Relaxed surfaces of Ca3F4Se (R-3m)

Miller indices refer to the conventional cell with roughly a = 3.9 Å, c = 29.5 Å. A slab's termination, or an adsorbate's site, needn't be the most stable one. Unless it was free, the lattice is the bulk crystal's, which may come from another functional.

A (10-14) slab (12 Ca, 16 F and 4 Se atoms), relaxed in r2SCAN:
32
Lattice="3.9441 0 0 0 10.7945 0 0 0 26.2649" pbc="T T F"
F 0 2.097 7.688
F 1.972 9.663 7.906
Ca 1.972 3.247 8.243
Se 0 5.412 8.246
Ca 0 0.004 8.627
Ca 1.972 7.516 8.782
F 1.972 1.165 9.317
F 0 8.679 9.539
F 1.972 3.556 10.57
F 0 0.266 10.946
Ca 0 4.75 11.202
Ca 1.972 1.441 11.632
Se 1.972 6.836 11.559
Ca 0 8.947 11.903
F 0 2.63 12.273
F 1.972 10.127 12.613
F 0 4.991 13.652
F 1.972 1.693 13.992
Ca 1.972 6.171 14.362
Ca 0 2.883 14.633
Se 0 8.282 14.706
Ca 1.972 10.368 15.063
F 1.972 4.057 15.319
F 0 0.767 15.695
F 1.972 6.439 16.726
F 0 3.159 16.948
Ca 0 7.602 17.483
Ca 1.972 4.319 17.638
Ca 0 1.077 18.022
Se 1.972 9.706 18.019
F 0 5.455 18.359
F 1.972 2.227 18.577

A (0001) slab (6 Ca, 8 F and 2 Se atoms), relaxed in r2SCAN with the first 8 atoms held:
16
Lattice="3.9441 0 0 -1.9721 3.4157 0 0 0 33.0337" pbc="T T F"
Se 0 0 13.16
Ca 0 2.277 14.955
F 1.972 1.139 15.737
F 0 2.277 17.297
Ca 1.972 1.139 18.053
F 0 0 18.81
F 1.972 1.139 20.369
Ca 0 0 21.152
F 0 0 7.534
Ca 0 2.277 8.281
F 1.972 1.139 9.043
F 0 2.277 10.575
Ca 1.972 1.139 11.365
Se 0 2.277 22.947
Ca 1.972 1.139 24.742
F 0 0 25.535

A (10-17) slab (12 Ca, 16 F and 4 Se atoms), relaxed in r2SCAN with the first 13 atoms held:
32
Lattice="3.9441 0 0 -1.9721 12.6214 0 0 0 24.9457" pbc="T T F"
Ca 0 10.465 10.564
F 1.972 11.77 10.969
Ca 1.972 7.343 11.637
F 0 1.796 11.75
Se 0 5.232 11.888
F 0 8.668 12.026
Ca 1.972 3.121 12.139
F 0 11.316 12.807
Ca 0 0 13.212
F 1.972 1.306 13.617
Ca 0 9.5 14.286
F 1.972 3.953 14.398
Se 1.972 7.389 14.537
F 0 6.952 7.602
Ca 1.972 8.253 8.131
F 0 9.468 8.377
Se 1.972 3.043 9.029
Ca 0 5.134 9.029
F 0 12.393 9.268
Ca 0 0.951 9.531
F 1.972 6.493 9.468
F 1.972 9.152 10.216
F 1.972 10.797 14.691
Ca 0 5.221 14.917
F 0 0.784 15.378
Ca 1.972 2.096 15.782
F 0 3.299 16.197
Ca 1.972 11.7 16.898
F 0 6.262 17.09
F 1.972 0.327 17.211
Ca 1.972 7.545 17.285
Se 0 9.641 17.407
